Relaxed point defects in InAl3P4 (P-43m)

Each is one defect in a periodic cell, named by the atoms that it adds and removes. Nearby atoms may have rearranged, and its site needn't be the most stable one. Unless it was free, the lattice is the bulk crystal's, which may come from another functional.

V in place of one In atom (Al18In5P24V, charge -4, atomic moments summing to 2.3 μB), relaxed in r2SCAN:
48
Lattice="-5.5804 -5.5804 5.5804 -5.5804 5.5804 5.5804 -5.5804 0 -11.1607" pbc="T T T"
P -7.064 1.462 -7.039
Al -8.405 -2.852 -5.568
In -5.597 0.007 -5.595
Al -8.399 2.849 -5.612
P -9.741 -4.218 -4.167
P -12.602 -1.48 -4.136
P -7.055 -1.458 -4.134
P -9.71 1.488 -4.134
Al -11.141 -2.853 -2.829
Al -5.588 -2.779 -2.792
Al -13.947 -0.03 -2.788
Al -8.381 0.019 -2.809
Al -2.773 0.026 -2.78
Al -11.186 2.845 -2.822
P -9.698 -1.464 -1.479
P -4.122 -1.449 -1.468
P -12.609 1.455 -1.477
P -7.037 1.462 -1.455
P -9.697 4.131 -1.461
P -7.023 -4.117 -1.444
Al -8.366 -2.777 0
In -11.158 -0.006 -0.022
In -5.574 0 0.01
Al -8.372 2.797 -0.001
P -9.718 -4.116 1.443
P -1.433 -1.366 1.43
P -7.032 -1.458 1.471
P -12.614 -1.445 1.46
P -9.707 1.46 1.453
P -4.13 1.461 1.473
P -7.043 4.133 1.452
Al -5.593 -2.855 2.82
Al -11.156 -2.78 2.784
Al -13.964 0.026 2.773
Al -8.355 0.019 2.8
Al -2.79 -0.026 2.781
Al -5.555 2.85 2.82
P -9.68 -1.465 4.122
P -4.13 -1.486 4.125
P -7.033 1.489 4.131
P -6.992 -4.218 4.156
Al -8.327 -2.851 5.56
In -11.137 0 5.581
In -5.576 -0.011 5.572
Al -8.344 2.845 5.606
V -5.588 5.562 5.587
P -9.677 1.455 7.033
P -9.734 -1.353 9.732

V in place of one In atom (Al18In5P24V, charge -3, atomic moments summing to 2.8 μB), relaxed in r2SCAN:
48
Lattice="-5.5804 -5.5804 5.5804 -5.5804 5.5804 5.5804 -5.5804 0 -11.1607" pbc="T T T"
P -7.034 1.455 -7.047
Al -8.417 -2.825 -5.564
In -5.574 0.01 -5.597
Al -8.408 2.816 -5.623
P -9.762 -4.17 -4.186
P -7.035 -1.447 -4.135
P -9.706 1.464 -4.13
Al -11.144 -2.828 -2.843
Al -5.584 -2.777 -2.788
Al -8.377 0.01 -2.803
Al -11.198 2.821 -2.833
Al -2.736 0.031 -2.743
P -7.046 -4.117 -1.461
P -9.708 -1.452 -1.464
P -4.106 -1.462 -1.461
P -12.626 1.459 -1.46
P -7.03 1.46 -1.454
P -9.7 4.121 -1.472
Al -8.368 -2.77 0
In -11.179 -0.002 -0.015
In -5.555 -0.001 0.001
Al -8.37 2.801 -0.002
P -9.696 -4.118 1.458
P -12.63 -1.457 1.451
P -7.025 -1.447 1.458
P -9.711 1.458 1.45
P -4.115 1.458 1.454
P -7.036 4.123 1.463
Al -14.001 0.032 2.735
Al -2.746 -0.029 2.744
Al -11.159 -2.776 2.78
Al -5.595 -2.83 2.838
Al -8.362 0.01 2.797
Al -5.545 2.817 2.826
P -9.703 -1.451 4.126
P -4.11 -1.457 4.11
P -7.035 1.463 4.128
P -6.978 -4.17 4.182
P -4.172 4.17 4.169
Al -8.321 -2.824 5.56
In -11.161 0.01 5.586
In -5.576 -0.024 5.574
Al -8.331 2.818 5.62
V -5.578 5.57 5.576
P -7.044 -1.453 7.043
P -9.705 1.454 7.043
P -6.984 4.176 6.982
Al -8.411 -0.029 8.41

V in place of one In atom (Al18In5P24V, charge -1, atomic moments summing to 2.3 μB), relaxed in r2SCAN:
48
Lattice="-5.5804 -5.5804 5.5804 -5.5804 5.5804 5.5804 -5.5804 0 -11.1607" pbc="T T T"
P -7.039 1.467 -7.041
Al -8.399 -2.82 -5.576
In -5.583 0.004 -5.591
Al -8.376 2.824 -5.602
P -9.78 -4.199 -4.221
P -7.042 -1.456 -4.136
P -9.704 1.477 -4.135
Al -11.144 -2.827 -2.834
Al -5.583 -2.784 -2.797
Al -8.373 0.009 -2.805
Al -2.761 0.032 -2.755
Al -11.174 2.824 -2.81
P -7.038 -4.125 -1.467
P -9.696 -1.464 -1.474
P -4.127 -1.449 -1.464
P -12.614 1.469 -1.473
P -7.035 1.454 -1.453
P -9.694 4.136 -1.467
P -15.286 -1.386 -1.447
Al -8.367 -2.789 -0.002
In -11.162 -0.001 -0.027
In -5.572 0.002 0.016
Al -8.369 2.802 -0.002
P -1.462 -1.394 1.447
P -9.705 1.452 1.446
P -9.7 -4.125 1.46
P -7.037 -1.459 1.465
P -12.609 -1.446 1.457
P -4.126 1.471 1.47
P -7.043 4.14 1.458
Al -13.977 0.031 2.748
Al -11.156 -2.784 2.789
Al -5.594 -2.828 2.825
Al -8.364 0.009 2.798
Al -2.797 0 2.796
Al -5.567 2.828 2.806
P -9.692 -1.461 4.127
P -4.132 -1.463 4.127
P -7.035 1.477 4.13
P -6.956 -4.201 4.212
Al -8.337 -2.823 5.57
In -11.152 0.002 5.578
In -5.578 -0.001 5.576
Al -8.365 2.82 5.597
V -5.585 5.481 5.584
P -7.026 -1.46 7.026
P -9.7 1.462 7.036
Al -8.361 -0.002 8.36

V in place of one In atom (Al18In5P24V, charge +1, atomic moments summing to 1 μB), relaxed in r2SCAN:
48
Lattice="-5.5804 -5.5804 5.5804 -5.5804 5.5804 5.5804 -5.5804 0 -11.1607" pbc="T T T"
Al -8.351 0.038 -8.383
P -7.044 1.469 -7.016
P -9.807 4.203 -6.921
V -11.162 -5.568 -5.577
Al -8.362 -2.786 -5.624
In -5.578 -0.001 -5.561
Al -8.373 2.805 -5.544
P -9.802 -4.184 -4.242
P -7.051 -1.472 -4.134
P -12.634 -1.438 -4.104
P -9.699 1.448 -4.123
Al -11.192 -2.795 -2.792
Al -8.363 -0.011 -2.788
Al -2.774 -0.02 -2.77
Al -11.121 2.81 -2.805
Al -5.576 2.782 -2.782
P -7.055 -4.129 -1.489
P -9.695 -1.484 -1.477
P -4.14 -1.451 -1.461
P -12.602 1.476 -1.487
P -9.701 4.138 -1.453
P -7.036 1.447 -1.45
Al -8.368 -2.808 -0.003
In -11.146 -0.004 -0.033
In -5.587 -0.004 0.021
Al -8.368 2.79 -0.003
P -9.702 1.447 1.444
P -7.036 4.142 1.444
P -9.684 -4.129 1.48
P -7.039 -1.481 1.469
P -12.596 -1.447 1.452
P -4.139 1.478 1.483
Al -5.549 -2.797 2.784
Al -13.963 -0.021 2.763
Al -8.374 -0.011 2.781
Al -11.165 2.782 2.773
Al -5.619 2.813 2.8
P -9.685 -1.476 4.124
P -4.104 -1.444 4.096
P -7.04 1.447 4.117
P -6.937 -4.186 4.24
In -11.157 -0.003 5.549
Al -8.366 2.802 5.539
Al -8.375 -2.787 5.618
In -5.577 0.006 5.575
P -6.938 4.2 6.921
P -9.697 1.465 7.011
Al -8.389 0.037 8.377

Cr in place of one In atom (Al18CrIn5P24, charge +3, atomic moments summing to 1.9 μB), loosely relaxed in r2SCAN:
48
Lattice="-5.5804 -5.5804 5.5804 -5.5804 5.5804 5.5804 -5.5804 0 -11.1607" pbc="T T T"
P -7.071 1.508 -7.028
Al -8.385 -2.799 -5.627
In -5.605 -0.006 -5.573
Al -8.392 2.813 -5.532
P -9.816 -4.224 -4.249
P -7.057 -1.487 -4.134
P -9.699 1.445 -4.117
Al -11.198 -2.811 -2.825
Al -13.958 0.02 -2.78
Al -8.372 -0.042 -2.792
Al -2.774 -0.01 -2.768
Al -11.115 2.819 -2.824
Al -5.575 2.78 -2.783
P -7.042 -4.135 -1.479
P -9.703 -1.511 -1.485
P -4.133 -1.443 -1.457
P -12.598 1.505 -1.494
P -7.056 1.453 -1.457
P -9.708 4.156 -1.459
Al -8.372 -2.831 -0.002
In -11.134 -0.021 -0.029
In -5.597 -0.019 0.02
Al -8.371 2.8 0
P -1.343 -1.317 1.338
P -7.033 4.16 1.449
P -9.701 -4.134 1.479
P -7.037 -1.508 1.473
P -12.602 -1.439 1.453
P -9.689 1.454 1.458
P -4.142 1.507 1.486
Al -5.541 -2.812 2.815
Al -13.963 -0.01 2.762
Al -8.367 -0.042 2.785
Al -2.778 0.023 2.771
Al -11.17 2.779 2.782
Al -5.625 2.825 2.814
P -9.676 -1.489 4.13
P -4.101 -1.433 4.1
P -7.038 1.446 4.109
P -6.923 -4.222 4.244
Al -8.343 2.809 5.526
Cr -5.579 -5.569 5.577
Al -8.348 -2.799 5.622
In -11.132 -0.009 5.561
In -5.577 -0.009 5.573
P -9.667 1.506 7.024
P -7.052 -1.428 7.052
P -9.815 -1.319 9.816

Cr in place of one In atom (Al18CrIn5P24, charge +1, atomic moments summing to 1.9 μB), relaxed in r2SCAN:
48
Lattice="-5.5804 -5.5804 5.5804 -5.5804 5.5804 5.5804 -5.5804 0 -11.1607" pbc="T T T"
Al -8.356 0.046 -8.374
P -7.053 1.484 -7.012
Al -8.377 -2.796 -5.625
In -5.589 -0.004 -5.565
Al -8.389 2.82 -5.542
P -9.809 -4.222 -4.237
P -7.06 -1.481 -4.134
P -12.632 -1.439 -4.106
P -9.7 1.448 -4.123
Al -11.193 -2.801 -2.802
Al -8.366 -0.014 -2.789
Al -2.78 -0.025 -2.775
Al -11.123 2.821 -2.818
Al -5.577 2.777 -2.78
P -7.048 -4.134 -1.486
P -9.696 -1.493 -1.48
P -4.14 -1.454 -1.459
P -12.601 1.486 -1.491
P -9.705 4.135 -1.453
P -15.385 -1.333 -1.352
P -7.039 1.443 -1.448
Al -8.368 -2.818 -0.003
In -11.148 -0.003 -0.037
In -5.583 -0.001 0.026
Al -8.369 2.789 -0.002
P -1.357 -1.335 1.348
P -9.698 1.442 1.444
P -7.033 4.14 1.446
P -9.693 -4.134 1.477
P -7.037 -1.489 1.468
P -12.594 -1.449 1.451
P -4.136 1.488 1.489
Al -5.547 -2.801 2.795
Al -13.959 -0.027 2.769
Al -8.37 -0.017 2.782
Al -11.163 2.778 2.771
Al -5.618 2.823 2.812
P -9.678 -1.485 4.125
P -4.108 -1.442 4.101
P -7.04 1.448 4.117
P -6.929 -4.224 4.233
Al -8.349 2.817 5.539
Cr -5.58 -5.569 5.581
Al -8.359 -2.797 5.618
In -11.148 -0.006 5.553
In -5.58 0.007 5.576
P -9.691 1.481 7.008
Al -8.382 0.049 8.368

Cr in place of one In atom (Al18CrIn5P24, charge -1, atomic moments summing to 3.1 μB), relaxed in r2SCAN:
48
Lattice="-5.5804 -5.5804 5.5804 -5.5804 5.5804 5.5804 -5.5804 0 -11.1607" pbc="T T T"
P -7.067 1.471 -7.03
Al -8.405 -2.852 -5.572
In -5.608 -0.002 -5.595
Al -8.399 2.857 -5.603
P -9.738 -4.24 -4.157
P -12.599 -1.478 -4.14
P -7.058 -1.472 -4.136
P -9.712 1.487 -4.137
Al -11.147 -2.851 -2.826
Al -5.585 -2.787 -2.791
Al -13.933 -0.012 -2.805
Al -8.381 0.009 -2.81
Al -2.792 0.012 -2.802
Al -11.181 2.855 -2.825
P -9.701 -1.471 -1.482
P -4.131 -1.446 -1.468
P -12.601 1.469 -1.484
P -7.037 1.45 -1.457
P -9.699 4.13 -1.452
P -7.019 -4.127 -1.444
Al -8.367 -2.788 -0.003
In -11.158 -0.002 -0.027
In -5.579 -0.002 0.017
Al -8.37 2.792 -0.002
P -9.719 -4.126 1.437
P -1.424 -1.329 1.42
P -7.037 4.134 1.443
P -7.035 -1.468 1.476
P -12.606 -1.444 1.46
P -9.703 1.449 1.454
P -4.139 1.469 1.478
Al -5.592 -2.854 2.819
Al -11.155 -2.788 2.785
Al -13.946 0.013 2.794
Al -8.357 0.01 2.805
Al -2.806 -0.011 2.799
Al -5.56 2.856 2.818
P -9.678 -1.476 4.127
P -4.137 -1.482 4.132
P -7.027 1.488 4.133
P -7.004 -4.242 4.153
Cr -5.58 -5.578 5.578
Al -8.333 -2.852 5.568
In -11.127 -0.002 5.583
In -5.577 0.001 5.575
Al -8.34 2.857 5.598
P -9.672 1.47 7.024
P -9.736 -1.331 9.734

Cr in place of one In atom (Al18CrIn5P24, charge -3, atomic moments summing to 3.4 μB), relaxed in r2SCAN:
48
Lattice="-5.5804 -5.5804 5.5804 -5.5804 5.5804 5.5804 -5.5804 0 -11.1607" pbc="T T T"
P -7.041 1.459 -7.048
Cr -11.16 -5.571 -5.579
Al -8.403 -2.819 -5.556
In -5.584 0.013 -5.6
Al -8.405 2.827 -5.623
P -9.751 -4.165 -4.176
P -12.56 4.179 -4.179
P -7.034 -1.451 -4.128
P -9.709 1.467 -4.131
Al -11.135 -2.821 -2.83
Al -8.38 0.016 -2.805
Al -2.743 0.043 -2.752
Al -11.198 2.826 -2.824
Al -5.583 2.784 -2.8
P -7.039 -4.126 -1.455
P -9.703 -1.455 -1.463
P -4.107 -1.46 -1.463
P -12.624 1.456 -1.46
P -7.035 1.456 -1.453
P -9.702 4.122 -1.469
Al -8.369 -2.796 0
In -11.175 0.004 -0.013
In -5.557 0.007 0.001
Al -8.37 2.787 -0.001
P -9.706 -4.126 1.455
P -12.629 -1.456 1.452
P -7.031 -1.451 1.454
P -9.708 1.456 1.452
P -4.113 1.456 1.456
P -7.036 4.123 1.46
Al -13.995 0.04 2.744
Al -5.603 -2.823 2.82
Al -8.359 0.018 2.798
Al -2.752 -0.046 2.751
Al -11.161 2.784 2.796
Al -5.541 2.824 2.817
P -9.702 -1.456 4.119
P -4.116 -1.46 4.115
P -7.031 1.468 4.124
P -6.982 -4.167 4.169
P -4.182 4.18 4.176
Al -8.332 -2.822 5.549
In -11.152 0.012 5.588
In -5.578 -0.025 5.576
Al -8.334 2.824 5.617
P -7.042 -1.456 7.04
P -9.698 1.456 7.04
Al -8.406 -0.046 8.405

Cr in place of one In atom (Al18CrIn5P24, charge -2, atomic moments summing to 3.5 μB), relaxed in r2SCAN:
48
Lattice="-5.5804 -5.5804 5.5804 -5.5804 5.5804 5.5804 -5.5804 0 -11.1607" pbc="T T T"
Al -8.328 -0.033 -8.41
P -7.038 1.46 -7.046
Al -8.413 -2.825 -5.56
In -5.583 0.005 -5.599
Al -8.408 2.819 -5.625
P -9.754 -4.171 -4.177
P -12.559 4.176 -4.18
P -7.037 -1.451 -4.132
P -9.708 1.463 -4.129
Al -11.139 -2.826 -2.838
Al -5.58 -2.777 -2.786
Al -8.376 0.007 -2.799
Al -2.747 0.037 -2.754
Al -11.202 2.818 -2.827
P -7.037 -4.124 -1.456
P -9.709 -1.455 -1.463
P -4.107 -1.458 -1.458
P -12.628 1.458 -1.461
P -7.032 1.457 -1.455
P -9.703 4.122 -1.471
Al -8.369 -2.778 -0.001
In -11.177 0.001 -0.014
In -5.558 0.001 0.002
Al -8.37 2.805 -0.002
P -9.704 -4.124 1.451
P -12.628 -1.454 1.451
P -7.027 -1.45 1.454
P -9.708 1.457 1.45
P -4.112 1.457 1.455
P -7.035 4.125 1.464
Al -13.99 0.037 2.747
Al -11.16 -2.778 2.78
Al -5.6 -2.826 2.83
Al -8.362 0.006 2.793
Al -5.538 2.818 2.821
P -9.7 -1.455 4.124
P -4.115 -1.457 4.113
P -7.032 1.463 4.124
P -6.983 -4.171 4.171
P -4.179 4.175 4.174
Cr -5.58 -5.576 5.578
Al -8.324 -2.826 5.554
In -11.154 0.004 5.589
In -5.577 -0.015 5.575
Al -8.33 2.818 5.621
P -7.041 -1.453 7.038
P -9.701 1.458 7.041
Al -8.41 -0.034 8.404

Cr in place of one In atom (Al18CrIn5P24, atomic moments summing to 2.6 μB), relaxed in r2SCAN:
48
Lattice="-5.5804 -5.5804 5.5804 -5.5804 5.5804 5.5804 -5.5804 0 -11.1607" pbc="T T T"
P -7.043 1.469 -7.027
Al -8.389 -2.823 -5.606
In -5.582 -0.004 -5.576
Al -8.368 2.835 -5.586
P -9.804 -4.236 -4.256
P -7.06 -1.473 -4.142
P -9.699 1.48 -4.141
Al -11.17 -2.834 -2.837
Al -8.375 0.003 -2.805
Al -11.15 2.851 -2.832
Al -2.774 -0.003 -2.748
P -7.051 -4.132 -1.481
P -9.698 -1.489 -1.493
P -4.15 -1.452 -1.456
P -7.036 1.446 -1.45
P -12.593 1.488 -1.499
P -9.692 4.141 -1.464
P -15.283 -1.334 -1.425
Al -8.37 -2.801 -0.002
In -11.147 0.001 -0.047
In -5.588 -0.002 0.036
Al -8.368 2.795 -0.002
P -12.586 -1.447 1.447
P -1.45 -1.323 1.416
P -9.702 1.447 1.446
P -9.69 -4.133 1.475
P -7.039 -1.487 1.486
P -4.147 1.486 1.493
P -7.043 4.146 1.457
Al -13.965 -0.004 2.741
Al -11.15 -2.793 2.798
Al -5.572 -2.835 2.831
Al -8.363 0.003 2.799
Al -2.817 0.023 2.813
Al -11.171 2.787 2.776
Al -5.589 2.849 2.823
P -9.679 -1.474 4.133
P -4.13 -1.458 4.129
P -7.039 1.481 4.137
P -6.944 -4.233 4.255
Al -8.352 -2.82 5.602
In -11.153 -0.002 5.566
In -5.578 0.011 5.576
Al -8.366 2.838 5.583
Cr -5.576 5.483 5.571
P -7.027 -1.454 7.025
P -9.694 1.469 7.023
Al -8.341 0.023 8.342

Cr in place of one In atom (Al18CrIn5P24, charge +2, atomic moments summing to 1.4 μB), loosely relaxed in r2SCAN:
48
Lattice="-5.5804 -5.5804 5.5804 -5.5804 5.5804 5.5804 -5.5804 0 -11.1607" pbc="T T T"
P -7.06 1.496 -7.028
Al -8.374 -2.798 -5.634
In -5.593 -0.009 -5.579
Al -8.384 2.814 -5.542
P -9.808 -4.223 -4.254
P -7.05 -1.485 -4.142
P -9.693 1.442 -4.126
Al -11.193 -2.809 -2.823
Al -8.363 -0.036 -2.796
Al -2.769 -0.017 -2.778
Al -11.109 2.817 -2.826
Al -5.569 2.776 -2.792
P -7.041 -4.139 -1.487
P -9.696 -1.506 -1.489
P -4.131 -1.448 -1.47
P -7.041 1.446 -1.462
P -12.591 1.496 -1.5
P -9.697 4.146 -1.464
Al -8.365 -2.827 -0.008
In -11.137 -0.016 -0.04
In -5.586 -0.016 0.015
Al -8.363 2.79 -0.007
P -1.342 -1.327 1.333
P -12.593 -1.445 1.447
P -9.688 1.446 1.444
P -7.028 4.151 1.439
P -9.691 -4.139 1.468
P -7.03 -1.503 1.463
P -4.138 1.496 1.481
Al -5.533 -2.808 2.798
Al -13.957 -0.018 2.756
Al -8.363 -0.036 2.774
Al -2.772 0.036 2.769
Al -11.165 2.773 2.771
Al -5.619 2.822 2.805
P -9.671 -1.49 4.12
P -4.095 -1.438 4.091
P -7.032 1.442 4.107
P -6.918 -4.222 4.233
Al -8.344 2.81 5.52
Cr -5.575 -5.574 5.572
Al -8.35 -2.801 5.614
In -11.13 -0.01 5.551
In -5.572 -0.01 5.569
P -7.051 -1.435 7.048
P -9.669 1.492 7.006
Al -8.374 0.036 8.37
P -9.808 -1.325 9.809

Mg in place of one In atom (Al18In5MgP24, charge +1), relaxed in r2SCAN:
48
Lattice="-5.5804 -5.5804 5.5804 -5.5804 5.5804 5.5804 -5.5804 0 -11.1607" pbc="T T T"
P -6.382 -0.812 -9.404
Al -8.282 0.157 -8.323
P -7.13 1.522 -6.823
Al -8.248 -2.649 -5.838
In -11.113 -0.005 -5.558
In -5.623 -0.024 -5.547
Al -8.429 2.886 -5.474
P -7.143 -1.52 -4.114
P -9.73 1.486 -4.083
P -10.309 -4.724 -3.796
Al -2.774 0.041 -2.861
Al -8.43 -0.002 -2.768
Al -5.605 2.8 -2.779
Al -11.31 -2.862 -2.69
Al -11.027 2.88 -2.689
P -4.159 -1.431 -1.566
P -7.095 -4.123 -1.457
P -15.193 -1.47 -1.526
P -9.766 -1.494 -1.486
P -7.037 1.426 -1.456
P -12.584 1.455 -1.534
P -9.636 4.046 -1.223
Al -8.428 -2.793 -0.015
In -11.178 -0.016 0.007
In -5.559 -0.009 -0.023
Al -8.288 2.713 0.111
P -9.757 -4.119 1.447
P -7.052 -1.444 1.379
P -4.078 1.441 1.398
P -12.646 -1.401 1.522
P -9.708 1.406 1.484
P -6.974 4.13 1.48
Al -5.609 -2.755 2.701
Al -5.476 2.802 2.749
Al -8.366 -0.049 2.773
Al -11.212 2.732 2.753
Al -14.026 -0.1 2.936
P -7.064 -4.056 4.005
P -4.123 -1.404 4.012
P -9.705 -1.457 4.121
P -6.946 1.413 4.056
Al -8.568 2.566 5.233
Al -8.347 -2.795 5.525
In -11.171 0.003 5.538
P -7 -1.493 6.986
P -9.658 1.492 6.995
Al -8.322 -0.033 8.29
Mg -11.149 0.027 10.713

Mg in place of one In atom (Al36In11MgP48, charge -1), relaxed in r2SCAN:
96
Lattice="5.5804 11.1607 5.5804 5.5804 5.5804 -11.1607 -5.5804 11.1607 -5.5804" pbc="T T T"
P 1.453 15.282 -12.624
Al 2.784 13.95 -11.167
In 0 16.747 -11.176
Al 2.79 19.532 -11.164
P 4.124 9.698 -9.706
P 1.459 12.615 -9.703
P -1.45 15.286 -9.713
P 4.129 15.278 -9.711
P 1.46 18.196 -9.701
P 4.13 20.864 -9.709
Al 5.601 8.348 -8.391
Al 2.79 11.148 -8.374
Al -0.004 13.944 -8.372
Al 5.588 13.951 -8.365
Al 2.794 16.731 -8.374
Al 5.586 19.531 -8.37
Al 2.791 22.315 -8.368
Al 5.554 25.125 -8.389
P 4.114 7.039 -7.048
P 1.448 9.705 -7.031
P 7.03 9.704 -7.035
P -1.469 12.619 -7.047
P 4.117 12.617 -7.043
P 1.452 15.283 -7.038
P 7.044 15.281 -7.033
P 4.12 18.196 -7.042
P 1.452 20.863 -7.032
P 7.037 20.863 -7.031
P 4.119 23.775 -7.037
Al 2.789 8.363 -5.584
In -0.015 11.167 -5.581
In 5.582 11.166 -5.581
Al -2.811 13.929 -5.559
Al 2.79 13.95 -5.581
Al 8.39 13.965 -5.551
In 0 16.746 -5.579
In 5.592 16.745 -5.582
Al 2.794 19.529 -5.576
Al 8.389 19.507 -5.6
In 5.579 22.322 -5.586
P 1.457 7.034 -4.121
P -1.462 9.702 -4.129
P 4.123 9.703 -4.13
P -4.14 12.599 -4.14
P 1.46 12.616 -4.121
P 7.035 12.612 -4.118
P -1.454 15.285 -4.131
P 4.129 15.283 -4.129
P 9.725 15.301 -4.144
P 1.462 18.192 -4.126
P 7.045 18.194 -4.118
P 4.133 20.866 -4.129
Al 2.786 5.568 -2.791
Al -0.007 8.371 -2.796
Al 5.58 8.369 -2.791
Al -2.809 11.178 -2.81
Al 2.787 11.151 -2.787
Al 5.583 13.949 -2.786
Al -0.003 13.952 -2.79
Al -2.784 16.735 -2.784
Al 2.792 16.735 -2.789
Al 8.387 16.708 -2.808
Al 0.029 19.546 -2.771
Al 5.582 19.524 -2.795
Al 2.772 22.288 -2.773
P 1.455 4.117 -1.457
P -1.462 7.035 -1.462
P 4.118 7.037 -1.464
P 1.451 9.697 -1.452
P -1.459 12.617 -1.459
P 4.118 12.616 -1.46
P 1.452 15.283 -1.452
P -1.462 18.208 -1.462
P 4.124 18.195 -1.461
P 7.032 15.285 -1.448
P 1.438 20.881 -1.436
Mg 0.001 0.001 0.001
In -0.002 5.573 -0.002
Al 2.796 8.371 0.008
In 0 11.169 -0.001
In 5.579 11.165 0.011
Al 8.365 13.943 0.002
Al 2.79 13.95 0.006
In 5.575 16.742 -0.002
In -0.001 16.758 -0.001
Al 2.772 19.544 -0.025
P 1.459 7.032 1.459
P 4.129 9.701 1.462
P 1.459 12.613 1.459
P 7.042 12.614 1.465
P 4.129 15.284 1.456
P 1.46 18.204 1.46
Al 2.812 11.177 2.812
Al 5.56 13.927 2.809
Al 2.783 16.734 2.784
P 4.14 12.6 4.14

Na in place of one Al atom (Al17In6NaP24, charge -2), relaxed in r2SCAN:
48
Lattice="-5.5804 -5.5804 5.5804 -5.5804 5.5804 5.5804 -5.5804 0 -11.1607" pbc="T T T"
P -7.046 -1.447 -9.691
Al -8.423 -0.043 -8.316
P -9.738 -1.509 -6.99
P -7.193 1.327 -6.943
Al -8.336 -2.849 -5.57
In -5.61 -0.006 -5.602
Al -8.407 2.733 -5.586
P -9.56 -4.244 -4.209
P -7.021 -1.465 -4.107
P -9.727 1.446 -4.096
Na -11.172 -2.761 -2.786
Al -5.588 -2.786 -2.775
Al -8.332 0.024 -2.757
Al -2.791 0 -2.789
Al -11.164 2.782 -2.79
P -7.025 -4.14 -1.452
P -12.597 1.445 -1.482
P -6.989 1.503 -1.464
P -9.694 4.128 -1.474
P -4.128 -1.452 -1.448
P -9.521 -1.343 -1.343
Al -8.329 -2.758 0.018
In -16.707 -0.003 0.016
In -11.124 -0.012 -0.025
In -5.597 0 0.005
Al -8.373 2.804 -0.014
P -9.683 -4.142 1.433
P -12.587 -1.503 1.41
P -7.033 4.132 1.447
P -7.02 -1.444 1.507
P -4.137 1.439 1.454
P -9.711 1.489 1.464
Al -11.135 -2.789 2.738
Al -13.903 -0.038 2.736
Al -5.612 -2.79 2.842
Al -8.372 0.034 2.79
Al -5.578 2.793 2.774
P -7.063 -4.14 4.15
P -9.724 -1.446 4.072
P -7.034 1.49 4.116
P -4.139 4.11 4.104
Al -8.416 -2.756 5.565
In -11.143 0.001 5.573
In -5.615 -0.01 5.6
Al -8.369 2.804 5.597
P -7.221 -1.336 6.918
P -9.754 1.503 7.046
Al -8.411 0.025 8.337

Na in place of one Al atom (Al17In6NaP24, charge +2), loosely relaxed in r2SCAN:
48
Lattice="-5.5804 -5.5804 5.5804 -5.5804 5.5804 5.5804 -5.5804 0 -11.1607" pbc="T T T"
P -6.968 1.52 -7.11
Al -8.493 -2.696 -5.652
Al -8.495 2.778 -5.676
In -5.733 -0.148 -5.441
P -9.918 1.371 -4.264
P -9.782 -4.074 -4.11
P -7.193 -1.5 -4.067
P -11.181 -2.677 -2.905
Al -8.497 0.084 -2.868
Al -11.204 2.841 -2.887
Al -5.596 -2.762 -2.812
Al -2.805 0.07 -2.826
P -7.041 -4.098 -1.483
P -9.776 -1.468 -1.51
P -4.165 -1.368 -1.521
P -12.674 1.531 -1.504
P -7.111 1.491 -1.519
P -9.756 4.16 -1.512
Na -9.777 -4.217 -1.338
In -11.262 0.026 -0.071
In -5.533 0.156 -0.064
Al -8.414 2.838 -0.053
Al -8.239 -2.65 0.081
P -12.667 -1.514 1.329
P -9.727 -4.082 1.411
P -1.533 -1.397 1.413
P -6.99 -1.267 1.448
P -9.79 1.498 1.352
P -4.053 1.659 1.384
P -7.089 4.157 1.429
Al -11.204 -2.775 2.74
Al -13.859 -0.075 2.679
Al -8.435 0.13 2.734
Al -2.851 0.096 2.722
Al -5.572 -2.671 2.763
Al -5.621 2.831 2.755
P -9.774 -1.363 4.014
P -7.043 -4.006 4.07
P -7.079 1.501 4.094
P -4.249 -1.295 4.167
Al -8.336 -2.555 5.448
In -5.681 -5.521 5.534
Al -8.405 2.873 5.48
In -11.206 0 5.56
In -6.155 -0.272 5.748
P -9.785 1.57 6.924
Al -8.53 0.225 8.337
P -9.731 -1.369 9.625

Na in place of one Al atom (Al17In6NaP24, charge +4), loosely relaxed in r2SCAN:
48
Lattice="-5.5804 -5.5804 5.5804 -5.5804 5.5804 5.5804 -5.5804 0 -11.1607" pbc="T T T"
P -6.961 1.563 -7.148
Al -8.385 2.863 -5.671
Al -8.44 -2.702 -5.581
In -5.733 -0.128 -5.446
P -9.738 1.522 -4.16
P -9.807 -4.046 -4.111
P -7.16 -1.486 -4.049
P -11.217 -2.633 -2.943
Al -2.836 0.022 -2.856
Al -5.596 -2.782 -2.793
Al -8.442 0.051 -2.825
Al -5.654 2.79 -2.848
Al -11.211 2.879 -2.837
P -7.056 -4.099 -1.474
P -9.806 -1.464 -1.535
P -4.164 -1.396 -1.501
P -7.109 1.485 -1.496
P -9.761 4.174 -1.486
Na -9.799 -4.183 -1.361
P -12.652 1.548 -1.447
In -11.226 0.03 -0.052
In -5.606 0.071 -0.073
Al -8.436 2.813 -0.051
In -0.098 0.046 -0.01
Al -8.274 -2.679 0.08
P -9.75 -4.09 1.416
P -12.633 -1.46 1.36
P -1.509 -1.421 1.409
P -9.777 1.486 1.385
P -4.154 1.548 1.441
P -7.12 4.143 1.404
P -7.039 -1.305 1.458
Al -5.632 -2.687 2.731
Al -13.879 -0.064 2.7
Al -8.457 0.072 2.731
Al -2.772 0.083 2.69
Al -5.674 2.869 2.73
P -7.04 -4.088 4.041
P -9.81 -1.379 4.037
P -4.127 -1.394 4.066
P -7.152 1.519 4.084
Al -8.71 -3.016 5.216
In -5.436 0.271 5.315
Al -8.434 2.878 5.541
In -11.244 -0.004 5.576
P -9.804 1.54 6.95
Al -8.736 0.389 8.622
P -9.762 -1.403 9.661
